Relaxed crystal structures

V2O3(OH)2 (C2/m), relaxed in r2SCAN+U+rVV10:
{"group": "C2/m", "cell": {"a": 11.591, "b": 2.995, "c": 4.918, "beta": 92.39}, "sites": [["V", "4i", 0.1441, 0, 0.8905], ["O", "2a", 0, 0, 0], ["O", "4i", 0.3116, 0, 0.8629], ["O", "4i", 0.3698, 0, 0.3605], ["H", "4i", 0.3558, 0, 0.5601]]}

Bi2VO5 (Cmc21), relaxed in r2SCAN+U+rVV10:
{"group": "Cmc2_1", "cell": {"a": 5.532, "b": 15.244, "c": 5.246}, "sites": [["V", "4a", 0, 0.2563, 0.26], ["Bi", "4a", 0, 0.9175, 0.2747], ["Bi", "4a", 0, 0.5845, 0.2704], ["O", "4a", 0, 0.3692, 0.3292], ["O", "8b", 0.2531, 0.2881, -0.0755], ["O", "8b", 0.2311, -0.0014, 0.0329]]}

Sr3V2O7 (I4/mmm), relaxed in r2SCAN+U+rVV10:
{"group": "I4/mmm", "cell": {"a": 3.903, "c": 19.66}, "sites": [["V", "4e", 0, 0, 0.0975], ["Sr", "2b", 0, 0, 0.5], ["Sr", "4e", 0, 0, 0.3195], ["O", "2a", 0, 0, 0], ["O", "8g", 0, 0.5, 0.0953], ["O", "4e", 0, 0, 0.192]]}

Ca4VO5 (R-3m), relaxed in r2SCAN+U+rVV10:
{"group": "R-3m", "cell": {"a": 3.318, "c": 40.103}, "sites": [["V", "3a", 0, 0, 0], ["Ca", "6c", 0, 0, 0.2014], ["Ca", "6c", 0, 0, 0.3957], ["O", "6c", 0, 0, 0.0971], ["O", "6c", 0, 0, 0.3053], ["O", "3b", 0, 0, 0.5]]}

Ca4VO5 (R-3m), relaxed in r2SCAN+U+rVV10:
{"group": "R-3m", "cell": {"a": 3.329, "c": 79.902}, "sites": [["V", "6c", 0, 0, 0.3468], ["Ca", "6c", 0, 0, 0.0447], ["Ca", "6c", 0, 0, 0.1492], ["Ca", "6c", 0, 0, 0.2538], ["Ca", "6c", 0, 0, 0.4477], ["O", "3a", 0, 0, 0], ["O", "6c", 0, 0, 0.097], ["O", "6c", 0, 0, 0.2015], ["O", "6c", 0, 0, 0.3058], ["O", "6c", 0, 0, 0.3955], ["O", "3b", 0, 0, 0.5]]}

Sr4VO5 (R-3m), relaxed in r2SCAN+U+rVV10:
{"group": "R-3m", "cell": {"a": 3.528, "c": 84.955}, "sites": [["V", "6c", 0, 0, 0.3454], ["Sr", "6c", 0, 0, 0.0419], ["Sr", "6c", 0, 0, 0.1488], ["Sr", "6c", 0, 0, 0.2558], ["Sr", "6c", 0, 0, 0.4465], ["O", "3a", 0, 0, 0], ["O", "6c", 0, 0, 0.0954], ["O", "6c", 0, 0, 0.2023], ["O", "6c", 0, 0, 0.309], ["O", "6c", 0, 0, 0.3931], ["O", "3b", 0, 0, 0.5]]}
